Relaxed point defects in Pt3Ti (Pm-3m)

Each is one defect in a periodic cell, named by the atoms that it adds and removes. Nearby atoms may have rearranged, and its site needn't be the most stable one. Unless it was free, the lattice is the bulk crystal's, which may come from another functional.

One Ti vacancy (Pt36Ti11), relaxed in r2SCAN:
47
Lattice="3.9208 7.8417 3.9208 3.9208 3.9208 -7.8417 -7.8417 3.9208 3.9208" pbc="T T T"
Pt 1.952 3.921 -5.873
Pt 3.92 5.888 -5.874
Ti 3.951 7.842 -3.951
Pt 1.96 1.96 -3.921
Ti 0.001 3.921 -3.922
Pt -1.952 5.873 -3.921
Pt 1.957 5.884 -3.92
Ti -0.037 7.843 -3.92
Pt 5.874 9.796 -3.92
Pt 0 1.969 -1.969
Pt -1.96 3.921 -1.96
Pt 1.964 3.921 -1.964
Pt -3.921 5.873 -1.952
Pt 0 5.879 -1.958
Pt 3.921 5.881 -1.96
Pt -1.955 7.841 -1.955
Pt 1.96 7.842 -1.96
Pt 0.001 9.803 -1.959
Pt 3.92 9.8 -1.957
Pt 1.964 11.762 -1.964
Pt -1.969 1.969 0
Ti -3.922 3.921 0.001
Ti -0.003 3.878 -0.003
Pt -1.958 5.879 0
Pt 1.959 5.88 -0.001
Ti -3.92 7.843 -0.037
Ti 0 7.842 0
Ti 3.92 7.84 0.037
Pt -1.959 9.803 0.001
Pt 1.958 9.804 0
Ti 0.003 11.805 0.003
Pt -3.921 1.96 1.96
Pt -5.873 3.921 1.952
Pt -1.964 3.921 1.964
Pt 1.96 3.921 1.96
Pt -3.92 5.884 1.957
Pt -0.001 5.88 1.959
Pt -1.96 7.842 1.96
Pt 1.955 7.842 1.955
Pt 0 9.804 1.958
Pt -1.964 11.762 1.964
Pt -5.874 5.888 3.92
Pt -1.96 5.881 3.921
Ti 0.037 7.84 3.92
Pt -1.957 9.8 3.92
Ti -3.951 7.842 3.951
Pt -3.92 9.796 5.874
